Relaxed structures from a DFT study of Ti on Ru's site at the basal ⟨a⟩ edge dislocation in Ru (P63/mmc)

They can include metastable forms and reference structures, such as a clean host or a free molecule. Learned potentials proposed many of the starting structures, and made any amorphous part.

The defect in the dipole's cell (Ru743Ti), relaxed in PBEsol with the first 502 atoms held:
744
Lattice="41.8698 0 0 0.0729 25.5336 2.3305 0 0 9.3219" pbc="T T T"
Ru 9.901 5.577 0.554
Ru 4.471 1.298 0.74
Ru 15.733 1.311 0.733
Ru 7.262 1.406 0.698
Ru 10.095 1.443 0.69
Ru 12.938 1.419 0.696
Ru 4.173 5.471 0.749
Ru 16.022 5.474 0.738
Ru 7.103 5.578 0.681
Ru 13.245 5.621 0.669
Ru 35.215 0.752 0.82
Ru 37.989 0.869 0.803
Ru 40.768 1.008 0.784
Ru 1.676 1.15 0.764
Ru 18.534 1.159 0.763
Ru 29.698 4.915 0.788
Ru 32.416 4.92 0.789
Ru 26.981 4.971 0.786
Ru 35.134 4.976 0.785
Ru 24.264 5.072 0.781
Ru 37.849 5.077 0.781
Ru 21.541 5.201 0.775
Ru 40.57 5.202 0.775
Ru 1.43 5.335 0.768
Ru 18.815 5.339 0.767
Ru 8.628 3.496 1.405
Ru 11.547 3.532 1.365
Ru 0.19 3.17 1.537
Ru 20.036 3.173 1.536
Ru 2.963 3.311 1.514
Ru 17.249 3.324 1.504
Ru 5.788 3.47 1.456
Ru 14.428 3.473 1.461
Ru 31.063 7.032 1.546
Ru 25.691 7.139 1.548
Ru 28.376 7.061 1.546
Ru 33.751 7.065 1.547
Ru 36.436 7.144 1.549
Ru 36.339 11.405 1.531
Ru 38.963 11.541 1.546
Ru 38.817 15.85 1.534
Ru 31.051 2.791 1.58
Ru 33.801 2.825 1.576
Ru 25.554 2.906 1.566
Ru 36.548 2.911 1.566
Ru 22.799 3.031 1.552
Ru 39.3 3.033 1.553
Ru 23.013 7.254 1.551
Ru 39.115 7.257 1.551
Ru 20.35 7.39 1.56
Ru 41.782 7.389 1.557
Ru 2.553 7.53 1.575
Ru 17.712 7.539 1.58
Ru 5.15 7.698 1.622
Ru 15.136 7.723 1.636
Ru 41.578 11.687 1.561
Ru 2.316 11.837 1.58
Ru 17.971 11.848 1.583
Ru 4.92 11.984 1.602
Ru 15.368 11.998 1.605
Ru 7.533 12.089 1.621
Ru 10.146 12.115 1.636
Ru 12.755 12.094 1.623
Ru 41.43 16 1.55
Ru 2.19 16.139 1.56
Ru 4.835 16.262 1.568
Ru 7.493 16.35 1.574
Ru 15.468 16.273 1.569
Ru 10.153 16.38 1.577
Ru 12.812 16.356 1.575
Ru 7.663 7.888 1.708
Ru 12.62 7.874 1.74
Ru 10.159 7.818 1.769
Ru 11.422 5.6 2.842
Ru 8.68 5.588 2.918
Ru 8.665 1.425 3.028
Ru 11.523 1.447 3.008
Ru 14.332 1.374 3.049
Ru 5.598 5.536 3.048
Ru 36.601 0.806 3.144
Ru 39.378 0.937 3.123
Ru 0.287 1.079 3.105
Ru 19.927 1.083 3.104
Ru 3.072 1.224 3.084
Ru 17.135 1.235 3.081
Ru 5.876 1.366 3.051
Ru 28.34 4.937 3.118
Ru 31.057 4.91 3.119
Ru 33.775 4.941 3.117
Ru 25.622 5.018 3.114
Ru 36.492 5.023 3.114
Ru 22.904 5.135 3.109
Ru 39.209 5.138 3.109
Ru 0.062 5.268 3.103
Ru 20.179 5.269 3.102
Ru 2.804 5.402 3.094
Ru 17.424 5.408 3.087
Ru 14.637 5.551 3.055
Ru 33.728 9.185 3.083
Ru 36.386 9.271 3.089
Ru 39.031 9.393 3.096
Ru 20.483 9.535 3.108
Ru 41.662 9.532 3.106
Ru 2.405 9.682 3.123
Ru 17.877 9.694 3.126
Ru 38.906 13.695 3.076
Ru 41.514 13.845 3.095
Ru 2.259 13.991 3.11
Ru 4.883 14.128 3.126
Ru 15.413 14.139 3.127
Ru 7.516 14.218 3.138
Ru 12.781 14.225 3.141
Ru 10.149 14.255 3.145
Ru 38.666 18.003 3.083
Ru 41.309 18.143 3.099
Ru 2.106 18.274 3.105
Ru 4.784 18.389 3.108
Ru 15.529 18.399 3.109
Ru 7.47 18.469 3.11
Ru 10.157 18.503 3.111
Ru 12.845 18.476 3.11
Ru 38.25 22.219 3.148
Ru 41.029 22.362 3.119
Ru 1.918 22.499 3.104
Ru 4.67 22.621 3.091
Ru 15.664 22.633 3.09
Ru 7.418 22.709 3.08
Ru 10.166 22.745 3.076
Ru 12.916 22.717 3.08
Ru 33.83 0.711 3.159
Ru 4.992 9.849 3.151
Ru 15.295 9.866 3.158
Ru 7.577 9.971 3.202
Ru 10.145 9.992 3.228
Ru 12.716 9.982 3.209
Ru 10.095 3.496 3.707
Ru 12.965 3.523 3.729
Ru 4.374 3.387 3.818
Ru 15.847 3.402 3.819
Ru 7.219 3.535 3.766
Ru 6.004 24.78 3.836
Ru 14.339 24.794 3.835
Ru 8.776 24.852 3.818
Ru 11.563 24.857 3.816
Ru 29.679 2.797 3.911
Ru 32.426 2.8 3.909
Ru 35.174 2.863 3.902
Ru 24.178 2.965 3.89
Ru 37.924 2.969 3.89
Ru 21.42 3.101 3.875
Ru 40.679 3.101 3.876
Ru 1.574 3.241 3.858
Ru 18.645 3.248 3.851
Ru 29.719 7.038 3.877
Ru 32.407 7.041 3.877
Ru 27.032 7.095 3.877
Ru 35.094 7.098 3.878
Ru 24.351 7.192 3.88
Ru 37.776 7.198 3.88
Ru 21.679 7.32 3.885
Ru 40.451 7.322 3.884
Ru 1.236 7.458 3.894
Ru 19.028 7.463 3.896
Ru 3.858 7.61 3.922
Ru 16.419 7.627 3.931
Ru 37.652 11.47 3.869
Ru 40.271 11.614 3.884
Ru 1.012 11.762 3.901
Ru 3.618 11.914 3.922
Ru 16.671 11.926 3.925
Ru 6.225 12.043 3.942
Ru 14.065 12.057 3.946
Ru 40.121 15.926 3.873
Ru 0.873 16.07 3.886
Ru 3.511 16.205 3.895
Ru 16.792 16.215 3.895
Ru 6.163 16.311 3.901
Ru 14.141 16.321 3.902
Ru 8.823 16.374 3.906
Ru 11.482 16.376 3.906
Ru 39.795 20.197 3.889
Ru 0.649 20.329 3.881
Ru 3.369 20.455 3.876
Ru 16.955 20.466 3.876
Ru 6.086 20.557 3.871
Ru 8.803 20.618 3.868
Ru 11.521 20.618 3.868
Ru 14.239 20.567 3.871
Ru 36.747 24.236 3.919
Ru 39.541 24.381 3.892
Ru 0.451 24.524 3.873
Ru 3.228 24.663 3.855
Ru 17.116 24.674 3.852
Ru 6.408 7.809 3.983
Ru 13.884 7.835 4.021
Ru 8.841 12.116 3.961
Ru 11.449 12.112 3.962
Ru 8.9 7.882 4.086
Ru 11.399 7.853 4.086
Ru 10.269 5.571 5.209
Ru 13.051 5.58 5.301
Ru 40.768 1.008 5.445
Ru 1.677 1.151 5.426
Ru 18.533 1.158 5.423
Ru 4.471 1.296 5.399
Ru 15.732 1.314 5.398
Ru 7.263 1.408 5.362
Ru 10.099 1.441 5.35
Ru 12.938 1.415 5.354
Ru 29.699 4.918 5.45
Ru 32.417 4.917 5.449
Ru 26.981 4.971 5.446
Ru 35.133 4.976 5.447
Ru 24.264 5.072 5.442
Ru 37.85 5.078 5.442
Ru 21.542 5.2 5.436
Ru 40.57 5.203 5.437
Ru 1.424 5.335 5.429
Ru 18.805 5.34 5.428
Ru 4.2 5.466 5.408
Ru 16.055 5.485 5.403
Ru 6.974 5.611 5.356
Ru 35.058 9.222 5.416
Ru 37.711 9.328 5.423
Ru 40.349 9.462 5.431
Ru 1.101 9.605 5.444
Ru 19.177 9.613 5.447
Ru 37.604 13.618 5.395
Ru 40.21 13.77 5.416
Ru 0.951 13.918 5.433
Ru 3.57 14.062 5.449
Ru 39.986 18.074 5.423
Ru 0.77 18.21 5.434
Ru 3.444 18.335 5.437
Ru 6.126 18.435 5.439
Ru 14.188 18.442 5.44
Ru 8.813 18.493 5.441
Ru 11.502 18.498 5.441
Ru 0.54 22.431 5.442
Ru 3.295 22.563 5.428
Ru 17.041 22.574 5.428
Ru 6.044 22.671 5.416
Ru 8.793 22.734 5.408
Ru 11.54 22.739 5.406
Ru 14.29 22.681 5.415
Ru 35.215 0.753 5.481
Ru 37.99 0.869 5.463
Ru 3.703 9.761 5.466
Ru 16.585 9.782 5.469
Ru 6.28 9.925 5.505
Ru 14.003 9.938 5.516
Ru 16.725 14.076 5.45
Ru 6.198 14.183 5.463
Ru 8.833 14.246 5.474
Ru 14.098 14.19 5.466
Ru 11.465 14.251 5.474
Ru 39.644 22.291 5.46
Ru 8.864 9.995 5.552
Ru 11.425 9.997 5.553
Ru 8.654 3.524 6.037
Ru 5.778 3.46 6.131
Ru 11.563 3.492 6.06
Ru 14.411 3.491 6.104
Ru 10.173 24.868 6.145
Ru 31.052 2.791 6.241
Ru 33.8 2.825 6.238
Ru 25.555 2.905 6.227
Ru 36.549 2.911 6.227
Ru 22.8 3.03 6.213
Ru 39.301 3.033 6.214
Ru 0.189 3.17 6.199
Ru 20.034 3.174 6.195
Ru 2.968 3.313 6.171
Ru 17.253 3.323 6.17
Ru 31.063 7.032 6.207
Ru 25.691 7.139 6.209
Ru 28.375 7.061 6.207
Ru 33.75 7.065 6.208
Ru 36.436 7.144 6.209
Ru 23.013 7.254 6.212
Ru 39.115 7.258 6.212
Ru 20.35 7.39 6.219
Ru 41.782 7.389 6.219
Ru 2.556 7.528 6.234
Ru 17.717 7.541 6.242
Ru 36.338 11.404 6.192
Ru 38.963 11.541 6.207
Ru 41.578 11.687 6.222
Ru 2.316 11.837 6.241
Ru 17.971 11.849 6.244
Ru 38.818 15.85 6.194
Ru 41.43 15.999 6.211
Ru 2.19 16.139 6.221
Ru 4.835 16.262 6.229
Ru 7.493 16.349 6.235
Ru 15.468 16.273 6.23
Ru 10.152 16.38 6.238
Ru 12.812 16.356 6.235
Ru 38.414 20.13 6.224
Ru 41.158 20.264 6.215
Ru 2.01 20.394 6.209
Ru 4.727 20.509 6.204
Ru 15.597 20.52 6.204
Ru 7.445 20.594 6.2
Ru 10.162 20.626 6.198
Ru 12.879 20.6 6.2
Ru 38.146 24.308 6.234
Ru 40.931 24.453 6.213
Ru 1.84 24.595 6.194
Ru 18.507 24.604 6.193
Ru 4.617 24.726 6.174
Ru 15.727 24.736 6.174
Ru 7.388 24.823 6.159
Ru 12.949 24.831 6.153
Ru 5.148 7.696 6.282
Ru 15.139 7.734 6.302
Ru 4.92 11.984 6.263
Ru 15.369 11.998 6.266
Ru 7.533 12.088 6.28
Ru 10.145 12.115 6.297
Ru 12.755 12.094 6.286
Ru 10.139 7.82 6.431
Ru 7.669 7.877 6.381
Ru 12.633 7.89 6.387
Ru 8.727 5.606 7.514
Ru 11.46 5.591 7.553
Ru 3.073 1.223 7.745
Ru 17.135 1.237 7.741
Ru 5.872 1.363 7.715
Ru 8.673 1.441 7.674
Ru 11.529 1.432 7.689
Ru 14.325 1.382 7.705
Ru 5.578 5.539 7.727
Ru 14.614 5.551 7.693
Ru 33.728 9.184 7.744
Ru 38.906 13.695 7.737
Ru 38.669 18.001 7.742
Ru 7.418 22.709 7.742
Ru 10.167 22.744 7.737
Ru 12.915 22.716 7.74
Ru 33.826 0.711 7.824
Ru 36.601 0.808 7.803
Ru 39.378 0.937 7.785
Ru 0.286 1.079 7.766
Ru 19.926 1.083 7.765
Ru 28.34 4.937 7.779
Ru 31.057 4.91 7.78
Ru 33.775 4.941 7.779
Ru 25.622 5.018 7.775
Ru 36.492 5.023 7.775
Ru 22.904 5.135 7.77
Ru 39.209 5.138 7.77
Ru 0.06 5.268 7.764
Ru 20.178 5.269 7.763
Ru 2.807 5.401 7.752
Ru 17.427 5.41 7.752
Ru 36.386 9.271 7.75
Ru 39.031 9.393 7.757
Ru 20.483 9.535 7.768
Ru 41.662 9.532 7.768
Ru 2.405 9.682 7.783
Ru 17.878 9.694 7.788
Ru 4.992 9.846 7.812
Ru 15.296 9.871 7.82
Ru 41.515 13.844 7.756
Ru 2.259 13.991 7.771
Ru 4.883 14.127 7.786
Ru 15.413 14.14 7.789
Ru 7.516 14.219 7.8
Ru 12.781 14.225 7.801
Ru 10.149 14.255 7.806
Ru 41.309 18.143 7.761
Ru 2.105 18.275 7.767
Ru 4.785 18.389 7.769
Ru 15.53 18.399 7.77
Ru 7.469 18.47 7.771
Ru 10.158 18.503 7.772
Ru 12.845 18.476 7.771
Ru 38.255 22.221 7.804
Ru 41.028 22.362 7.781
Ru 1.919 22.499 7.765
Ru 4.671 22.622 7.751
Ru 15.664 22.633 7.752
Ru 7.572 9.978 7.861
Ru 10.147 9.992 7.889
Ru 12.711 9.979 7.872
Ru 7.233 3.523 8.403
Ru 10.09 3.501 8.373
Ru 12.978 3.547 8.415
Ru 21.419 3.101 8.536
Ru 40.678 3.101 8.538
Ru 1.576 3.241 8.517
Ru 18.647 3.249 8.515
Ru 4.365 3.387 8.488
Ru 15.836 3.402 8.469
Ru 29.719 7.039 8.538
Ru 32.407 7.04 8.538
Ru 27.032 7.094 8.539
Ru 35.094 7.1 8.539
Ru 24.351 7.193 8.541
Ru 37.776 7.197 8.541
Ru 21.679 7.32 8.545
Ru 40.451 7.322 8.545
Ru 37.652 11.469 8.53
Ru 40.271 11.614 8.545
Ru 40.12 15.926 8.534
Ru 0.873 16.071 8.547
Ru 39.789 20.197 8.549
Ru 0.649 20.33 8.542
Ru 3.37 20.455 8.537
Ru 16.956 20.466 8.537
Ru 6.086 20.557 8.532
Ru 8.803 20.615 8.529
Ru 11.521 20.622 8.529
Ru 14.238 20.566 8.532
Ru 0.45 24.524 8.534
Ru 3.229 24.663 8.515
Ru 17.116 24.675 8.513
Ru 6.003 24.781 8.498
Ru 8.778 24.85 8.479
Ru 14.338 24.793 8.495
Ru 11.565 24.858 8.479
Ru 29.678 2.797 8.571
Ru 32.425 2.8 8.572
Ru 35.175 2.863 8.563
Ru 24.178 2.964 8.551
Ru 37.923 2.969 8.551
Ru 1.237 7.458 8.554
Ru 19.03 7.463 8.559
Ru 3.858 7.607 8.583
Ru 16.42 7.631 8.595
Ru 1.012 11.762 8.562
Ru 3.618 11.912 8.583
Ru 16.671 11.928 8.587
Ru 6.224 12.047 8.604
Ru 8.841 12.112 8.62
Ru 11.449 12.118 8.625
Ru 14.064 12.053 8.607
Ru 3.511 16.204 8.556
Ru 16.792 16.216 8.557
Ru 6.163 16.312 8.562
Ru 14.141 16.32 8.564
Ru 8.823 16.373 8.567
Ru 11.483 16.377 8.567
Ru 36.747 24.234 8.578
Ru 39.541 24.382 8.554
Ru 6.411 7.811 8.66
Ru 13.888 7.837 8.66
Ru 8.905 7.877 8.739
Ru 11.405 7.865 8.753
Ru 35.058 9.221 10.077
Ru 37.71 9.328 10.084
Ru 40.349 9.461 10.092
Ru 1.102 9.605 10.105
Ru 19.177 9.613 10.107
Ru 3.701 9.763 10.126
Ru 16.581 9.779 10.133
Ru 37.604 13.62 10.057
Ru 40.21 13.77 10.077
Ru 0.951 13.918 10.094
Ru 3.57 14.063 10.11
Ru 16.725 14.075 10.112
Ru 6.198 14.181 10.124
Ru 8.833 14.248 10.134
Ru 11.465 14.249 10.136
Ru 14.098 14.192 10.126
Ru 39.985 18.074 10.086
Ru 0.77 18.21 10.094
Ru 3.444 18.335 10.098
Ru 6.126 18.434 10.101
Ru 14.188 18.444 10.101
Ru 8.813 18.495 10.102
Ru 11.502 18.497 10.102
Ru 39.642 22.291 10.123
Ru 0.54 22.431 10.102
Ru 3.295 22.563 10.089
Ru 17.041 22.575 10.089
Ru 6.044 22.671 10.077
Ru 8.793 22.735 10.068
Ru 11.541 22.739 10.069
Ru 14.289 22.68 10.076
Ru 6.283 9.923 10.167
Ru 14.004 9.938 10.177
Ru 8.863 10.001 10.21
Ru 11.424 9.991 10.218
Ru 4.617 24.724 10.837
Ru 15.725 24.739 10.833
Ru 7.392 24.823 10.816
Ru 12.953 24.833 10.817
Ru 10.167 24.869 10.807
Ru 38.411 20.131 10.888
Ru 41.159 20.264 10.876
Ru 2.01 20.394 10.87
Ru 4.728 20.509 10.865
Ru 15.597 20.52 10.865
Ru 7.445 20.593 10.861
Ru 10.162 20.626 10.859
Ru 12.88 20.6 10.861
Ru 38.145 24.309 10.896
Ru 40.932 24.453 10.874
Ru 1.84 24.595 10.855
Ru 18.506 24.604 10.854
Ru 26.88 0.748 0.823
Ru 29.653 0.679 0.84
Ru 32.441 0.684 0.839
Ru 24.101 0.866 0.805
Ru 21.319 1.009 0.785
Ru 28.509 15.532 1.448
Ru 31.07 15.545 1.422
Ru 28.44 11.305 1.515
Ru 31.074 11.28 1.51
Ru 33.706 11.315 1.517
Ru 25.808 11.397 1.528
Ru 23.185 11.533 1.546
Ru 33.648 15.556 1.453
Ru 25.932 15.658 1.502
Ru 36.229 15.686 1.503
Ru 23.347 15.841 1.534
Ru 28.304 2.821 1.577
Ru 20.575 11.69 1.563
Ru 20.739 16.004 1.552
Ru 18.113 16.15 1.561
Ru 28.57 17.643 2.942
Ru 31.073 17.71 2.875
Ru 33.55 17.657 2.932
Ru 28.464 13.431 3.034
Ru 31.076 13.419 3.017
Ru 33.688 13.447 3.035
Ru 36.07 17.835 3.031
Ru 25.49 0.803 3.144
Ru 22.711 0.936 3.125
Ru 28.408 9.178 3.082
Ru 31.069 9.154 3.079
Ru 25.753 9.261 3.088
Ru 23.109 9.387 3.096
Ru 25.854 13.523 3.058
Ru 36.302 13.548 3.053
Ru 23.251 13.688 3.075
Ru 20.647 13.848 3.095
Ru 18.035 14.001 3.112
Ru 26.06 17.792 3.067
Ru 23.503 17.995 3.083
Ru 20.871 18.149 3.104
Ru 18.209 18.285 3.107
Ru 23.963 22.218 3.149
Ru 21.187 22.365 3.125
Ru 18.419 22.508 3.105
Ru 28.269 0.709 3.165
Ru 31.046 0.669 3.172
Ru 26.816 22.063 3.221
Ru 35.436 22.071 3.187
Ru 29.651 22.045 3.26
Ru 32.565 22.009 3.281
Ru 29.758 11.283 3.844
Ru 32.389 11.289 3.843
Ru 29.797 15.533 3.762
Ru 32.355 15.541 3.761
Ru 27.218 15.602 3.796
Ru 34.941 15.607 3.81
Ru 26.928 2.859 3.903
Ru 27.123 11.352 3.85
Ru 35.023 11.35 3.854
Ru 24.494 11.459 3.87
Ru 21.88 11.613 3.885
Ru 19.273 11.769 3.904
Ru 24.635 15.753 3.852
Ru 37.519 15.771 3.85
Ru 22.046 15.924 3.876
Ru 19.427 16.078 3.889
Ru 25.172 20.063 3.918
Ru 37.017 20.066 3.91
Ru 22.417 20.2 3.895
Ru 19.679 20.339 3.884
Ru 25.482 24.229 3.922
Ru 22.684 24.381 3.897
Ru 19.899 24.529 3.873
Ru 34.237 19.921 3.962
Ru 28.157 19.96 4.02
Ru 28.28 24.126 3.966
Ru 31.119 24.096 3.967
Ru 33.954 24.125 3.956
Ru 30.948 19.966 4.095
Ru 29.826 17.677 5.225
Ru 32.329 17.655 5.223
Ru 27.341 17.699 5.295
Ru 34.816 17.72 5.33
Ru 21.318 1.009 5.446
Ru 27.08 9.215 5.414
Ru 29.739 9.16 5.411
Ru 32.399 9.16 5.411
Ru 24.429 9.323 5.422
Ru 21.794 9.46 5.431
Ru 29.774 13.422 5.353
Ru 32.381 13.418 5.354
Ru 27.156 13.479 5.372
Ru 34.997 13.49 5.375
Ru 24.55 13.612 5.396
Ru 21.949 13.769 5.417
Ru 19.341 13.926 5.435
Ru 24.807 17.914 5.387
Ru 37.364 17.921 5.393
Ru 22.193 18.076 5.428
Ru 19.543 18.218 5.436
Ru 16.87 18.346 5.439
Ru 19.799 22.438 5.444
Ru 26.878 0.747 5.483
Ru 29.656 0.681 5.501
Ru 32.443 0.683 5.499
Ru 24.102 0.867 5.466
Ru 25.371 22.14 5.503
Ru 36.843 22.144 5.5
Ru 22.575 22.29 5.47
Ru 28.25 22.018 5.592
Ru 31.12 22.041 5.604
Ru 33.995 21.997 5.554
Ru 28.507 15.546 6.104
Ru 31.079 15.542 6.088
Ru 33.645 15.562 6.111
Ru 28.303 2.821 6.238
Ru 28.441 11.309 6.174
Ru 31.073 11.28 6.171
Ru 33.706 11.317 6.178
Ru 25.808 11.395 6.189
Ru 23.186 11.537 6.207
Ru 20.576 11.691 6.225
Ru 25.928 15.663 6.162
Ru 36.231 15.682 6.165
Ru 23.346 15.845 6.198
Ru 20.739 16.004 6.213
Ru 18.112 16.149 6.223
Ru 23.799 20.13 6.238
Ru 21.041 20.27 6.218
Ru 18.317 20.404 6.211
Ru 24.083 24.305 6.24
Ru 21.291 24.455 6.215
Ru 26.581 19.989 6.267
Ru 35.62 19.996 6.27
Ru 29.698 24.093 6.308
Ru 32.55 24.109 6.29
Ru 26.884 24.168 6.268
Ru 35.341 24.166 6.268
Ru 32.516 19.946 6.406
Ru 29.795 19.934 6.479
Ru 28.619 17.66 7.528
Ru 31.07 17.729 7.537
Ru 33.562 17.645 7.602
Ru 28.41 9.178 7.743
Ru 31.068 9.156 7.74
Ru 25.752 9.264 7.749
Ru 28.471 13.428 7.694
Ru 31.075 13.424 7.681
Ru 33.688 13.446 7.695
Ru 25.854 13.536 7.716
Ru 36.302 13.548 7.715
Ru 23.253 13.693 7.737
Ru 26.093 17.81 7.681
Ru 36.072 17.832 7.694
Ru 23.515 18.002 7.749
Ru 28.265 0.704 7.823
Ru 31.051 0.669 7.833
Ru 25.491 0.802 7.808
Ru 22.71 0.936 7.786
Ru 23.109 9.388 7.757
Ru 20.648 13.849 7.757
Ru 18.035 14.002 7.773
Ru 20.874 18.149 7.761
Ru 18.209 18.284 7.769
Ru 23.976 22.213 7.819
Ru 21.183 22.365 7.784
Ru 18.42 22.508 7.767
Ru 32.583 22.039 7.914
Ru 26.776 22.075 7.854
Ru 35.43 22.062 7.862
Ru 29.687 22.015 7.951
Ru 32.357 15.533 8.428
Ru 29.789 15.554 8.42
Ru 27.123 11.347 8.512
Ru 29.757 11.294 8.501
Ru 32.388 11.288 8.504
Ru 35.023 11.352 8.515
Ru 24.497 11.47 8.528
Ru 21.88 11.613 8.546
Ru 27.222 15.597 8.472
Ru 34.937 15.609 8.47
Ru 24.651 15.768 8.515
Ru 37.521 15.769 8.513
Ru 22.049 15.926 8.535
Ru 19.43 16.078 8.549
Ru 19.681 20.338 8.545
Ru 19.899 24.53 8.535
Ru 26.929 2.859 8.563
Ru 19.273 11.77 8.564
Ru 28.03 19.955 8.604
Ru 34.112 19.955 8.633
Ru 25.219 20.057 8.592
Ru 37.044 20.06 8.569
Ru 22.411 20.2 8.555
Ru 28.281 24.124 8.619
Ru 31.125 24.095 8.632
Ru 33.955 24.126 8.621
Ru 25.482 24.233 8.587
Ru 22.684 24.379 8.555
Ru 31.292 19.963 8.762
Ru 29.815 17.679 9.861
Ru 32.316 17.659 9.899
Ru 29.774 13.408 10.01
Ru 32.381 13.423 10.017
Ru 27.157 13.496 10.034
Ru 34.998 13.486 10.035
Ru 34.805 17.722 9.975
Ti 27.356 17.821 9.965
Ru 27.08 9.229 10.074
Ru 29.739 9.158 10.07
Ru 32.398 9.162 10.072
Ru 24.429 9.321 10.081
Ru 21.793 9.46 10.093
Ru 24.55 13.604 10.053
Ru 21.948 13.769 10.077
Ru 19.342 13.926 10.096
Ru 24.82 17.904 10.056
Ru 37.366 17.923 10.055
Ru 22.2 18.078 10.083
Ru 19.549 18.218 10.098
Ru 16.869 18.346 10.1
Ru 22.571 22.29 10.126
Ru 19.801 22.437 10.106
Ru 28.235 21.998 10.222
Ru 33.979 22.006 10.237
Ru 25.379 22.144 10.166
Ru 36.85 22.144 10.153
Ru 31.119 22.034 10.273
Ru 35.635 19.992 10.912
Ru 23.8 20.131 10.892
Ru 21.044 20.268 10.881
Ru 18.318 20.403 10.87
Ru 26.891 24.162 10.934
Ru 35.344 24.168 10.926
Ru 24.079 24.305 10.9
Ru 21.292 24.456 10.876
Ru 26.613 20.012 10.974
Ru 29.686 24.105 10.951
Ru 32.543 24.092 10.966
Ru 29.698 19.939 11.085
Ru 32.465 19.925 11.132
